Relaxed structures from a DFT study of the bcc W(110) / CsCl-type IrAl(110) junction

They can include metastable forms and reference structures, such as a clean host or a free molecule. Learned potentials proposed many of the starting structures, and made any amorphous part.

The stack (10 Al, 10 Ir and 20 W atoms), relaxed in r2SCAN under constraints:
40
Lattice="5.337 0 0 -1.779 5.0317 0 0 0 33" pbc="T T F"
W 0.89 1.258 6.5
W 3.558 1.258 6.5
W 0 3.774 6.5
W 2.668 3.774 6.5
W 0 0 8.791
W 2.668 0 8.791
W -0.889 2.516 8.791
W 1.779 2.516 8.791
W 0.889 1.258 11.094
W 3.558 1.258 11.072
W 0 3.774 11.072
W 2.668 3.774 11.094
W 0 0 13.351
W 2.668 0 13.385
W -0.89 2.516 13.385
W 1.779 2.516 13.351
W 0.889 1.258 15.644
W 2.668 3.774 15.644
W 3.558 1.258 15.653
W 0 3.774 15.653
Ir 0 0.001 17.889
Al 2.668 0 17.898
Al -0.89 2.516 17.898
Ir 1.779 2.516 17.889
Al 0.89 1.258 19.977
Ir 3.558 1.258 19.985
Ir 0 3.774 19.985
Al 2.669 3.774 19.977
Ir 0 0 22.038
Ir 1.779 2.516 22.038
Al 2.669 0 22.067
Al -0.889 2.516 22.067
Al 0.89 1.258 24.112
Ir 3.558 1.258 24.112
Ir 0 3.774 24.112
Al 2.669 3.774 24.112
Ir 0 0 26.18
Al 2.669 0 26.18
Al -0.889 2.516 26.18
Ir 1.779 2.516 26.18

One of the parted halves (20 W atoms), relaxed in r2SCAN with the first 8 atoms held:
20
Lattice="5.337 0 0 -1.779 5.0317 0 0 0 33" pbc="T T F"
W 0.89 1.258 6.5
W 3.558 1.258 6.5
W 0 3.774 6.5
W 2.668 3.774 6.5
W 0 0 8.791
W 2.668 0 8.791
W -0.889 2.516 8.791
W 1.779 2.516 8.791
W 0.891 1.26 11.081
W 3.56 1.259 11.081
W 0.002 3.775 11.081
W 2.67 3.775 11.081
W 0.004 0.003 13.369
W 2.672 0.003 13.369
W -0.886 2.519 13.369
W 1.783 2.519 13.369
W 0.894 1.262 15.601
W 3.563 1.262 15.601
W 0.005 3.778 15.601
W 2.673 3.778 15.601

One of the parted halves (10 Al and 10 Ir atoms), relaxed in r2SCAN with the first 8 atoms held:
20
Lattice="5.337 0 0 -1.779 5.0317 0 0 0 33" pbc="T T F"
Al 0.89 1.258 24.112
Ir 3.558 1.258 24.112
Ir 0 3.774 24.112
Al 2.669 3.774 24.112
Ir 0 0 26.18
Al 2.669 0 26.18
Al -0.889 2.516 26.18
Ir 1.779 2.516 26.18
Al 2.67 0 17.829
Al -0.888 2.516 17.829
Ir 0.001 0 17.995
Ir 1.78 2.516 17.995
Al 0.891 1.258 19.944
Al 2.669 3.774 19.944
Ir 3.559 1.258 20.027
Ir 0.001 3.774 20.028
Ir 0.001 0 22.053
Al 2.669 0.001 22.052
Al -0.889 2.516 22.052
Ir 1.78 2.516 22.052
